Relaxed crystal structures

MgTlAs (R-3m), relaxed in r2SCAN+rVV10:
{"group": "R-3m", "cell": {"a": 4.417, "c": 28.049}, "sites": [["Mg", "6c", 0, 0, 0.2015], ["Tl", "6c", 0, 0, 0.375], ["As", "6c", 0, 0, 0.1048]]}

SrIrAs (P213), relaxed in r2SCAN+rVV10:
{"group": "P2_13", "cell": {"a": 6.515}, "sites": [["Sr", "4a", 0.1242, 0.1242, 0.1242], ["Ir", "4a", 0.4141, 0.4141, 0.4141], ["As", "4a", 0.8346, 0.8346, 0.8346]]}

MgIrAs (Pnma), relaxed in r2SCAN+rVV10:
{"group": "Pnma", "cell": {"a": 6.492, "b": 4.119, "c": 7.291}, "sites": [["Mg", "4c", 0.0181, 0.25, 0.6749], ["Ir", "4c", 0.1589, 0.25, 0.0528], ["As", "4c", 0.2855, 0.25, 0.3706]]}

SrIrAs (Pnma), relaxed in r2SCAN+rVV10:
{"group": "Pnma", "cell": {"a": 7.24, "b": 4.323, "c": 9.085}, "sites": [["Sr", "4c", -0.0105, 0.25, 0.7056], ["Ir", "4c", 0.1252, 0.25, 0.0293], ["As", "4c", 0.284, 0.25, 0.4482]]}

KPtAs (P213), relaxed in r2SCAN+rVV10:
{"group": "P2_13", "cell": {"a": 6.654}, "sites": [["K", "4a", 0.1269, 0.1269, 0.1269], ["Pt", "4a", 0.4003, 0.4003, 0.4003], ["As", "4a", 0.841, 0.841, 0.841]]}

NaPtAs (P21/c), relaxed in r2SCAN:
{"group": "P2_1/c", "cell": {"a": 6.258, "b": 6.104, "c": 7.744, "beta": 122.54}, "sites": [["Na", "4e", 0.3071, 0.5942, 0.0943], ["Pt", "4e", 0.1174, 0.1292, 0.173], ["As", "4e", 0.2577, 0.4015, 0.4365]]}

PtTlAs (P213), relaxed in r2SCAN:
{"group": "P2_13", "cell": {"a": 6.428}, "sites": [["Tl", "4a", 0.1366, 0.1366, 0.1366], ["Pt", "4a", 0.4569, 0.4569, 0.4569], ["As", "4a", 0.8717, 0.8717, 0.8717]]}

BiSbAs (P3m1), relaxed in r2SCAN+rVV10:
{"group": "P3m1", "cell": {"a": 4.227, "c": 11.223}, "sites": [["Bi", "1a", 0, 0, 0], ["As", "1b", "1/3", "2/3", 0.1258], ["Bi", "1c", "2/3", "1/3", 0.3257], ["As", "1a", 0, 0, 0.4524], ["Sb", "1b", "1/3", "2/3", 0.639], ["Sb", "1c", "2/3", "1/3", 0.7777]]}

PbBiAs (P3m1), relaxed in r2SCAN+rVV10:
{"group": "P3m1", "cell": {"a": 4.32, "c": 16.745}, "sites": [["Pb", "1a", 0, 0, 0], ["As", "1b", "1/3", "2/3", 0.0831], ["Pb", "1c", "2/3", "1/3", 0.1935], ["As", "1a", 0, 0, 0.2953], ["Pb", "1b", "1/3", "2/3", 0.3826], ["As", "1c", "2/3", "1/3", 0.5109], ["Bi", "1a", 0, 0, 0.592], ["Bi", "1b", "1/3", "2/3", 0.7452], ["Bi", "1c", "2/3", "1/3", 0.8469]]}

TlPbAs (P-3m1), relaxed in r2SCAN+rVV10:
{"group": "P-3m1", "cell": {"a": 4.265, "c": 11.209}, "sites": [["Pb", "2d", "1/3", "2/3", 0.1126], ["As", "2c", 0, 0, 0.2433], ["Tl", "2d", "1/3", "2/3", 0.6035]]}

PbBiAs (P-3m1), relaxed in r2SCAN+rVV10:
{"group": "P-3m1", "cell": {"a": 4.312, "c": 33.651}, "sites": [["Pb", "2d", "1/3", "2/3", 0.0375], ["As", "2c", 0, 0, 0.0795], ["Pb", "2d", "1/3", "2/3", 0.8663], ["As", "2d", "1/3", "2/3", 0.1853], ["Pb", "2c", 0, 0, 0.2285], ["As", "2d", "1/3", "2/3", 0.7073], ["Bi", "2d", "1/3", "2/3", 0.3332], ["Bi", "2c", 0, 0, 0.41], ["Bi", "2d", "1/3", "2/3", 0.5393]]}
